Relaxed surfaces of Cs2MgCl4 (I4/mmm)

Miller indices refer to the conventional cell with roughly a = 5.1 Å, c = 16.8 Å. A slab's termination, or an adsorbate's site, needn't be the most stable one. Unless it was free, the lattice is the bulk crystal's, which may come from another functional.

A (001) slab (8 Cl, 4 Cs and 2 Mg atoms), relaxed in r2SCAN+rVV10:
14
Lattice="5.051 0 0 0 5.051 0 0 0 29.7816" pbc="T T F"
Cl 0 0 8.188
Cs 2.525 2.525 8.273
Mg 0 0 10.668
Cl 2.525 0 10.689
Cl 0 2.525 10.689
Cs 2.525 2.525 13.142
Cl 0 0 13.177
Cs 0 0 16.64
Cl 2.525 2.525 16.605
Cl 2.525 0 19.093
Cl 0 2.525 19.093
Mg 2.525 2.525 19.113
Cs 0 0 21.508
Cl 2.525 2.525 21.593

A (110) slab (16 Cl, 8 Cs and 4 Mg atoms), relaxed in r2SCAN+rVV10:
28
Lattice="7.1431 0 0 -3.5716 8.403 0 0 0 30.6662" pbc="T T F"
Cl 5.359 0 8.294
Cs 3.68 2.48 9.913
Cs 0.109 5.923 9.913
Cl 0.145 2.434 9.978
Cl 3.717 5.968 9.978
Mg 6.918 0 10.061
Cl 1.833 0 11.634
Cl 5.336 0 11.891
Mg 3.477 0 13.548
Cs -0.02 2.448 13.546
Cl 3.527 2.504 13.537
Cl -0.045 5.899 13.537
Cs 3.552 5.955 13.546
Cl 1.698 0 15.288
Cl 5.27 0 15.378
Mg 7.049 0 17.119
Cs 3.552 2.448 17.121
Cl -0.045 2.504 17.129
Cl 3.527 5.899 17.129
Cs -0.02 5.955 17.121
Cl 1.764 0 18.775
Cl 5.404 0 19.032
Mg 3.346 0 20.606
Cl 3.717 2.434 20.688
Cl 0.145 5.968 20.688
Cs 0.109 2.48 20.753
Cs 3.68 5.923 20.753
Cl 1.787 0 22.372
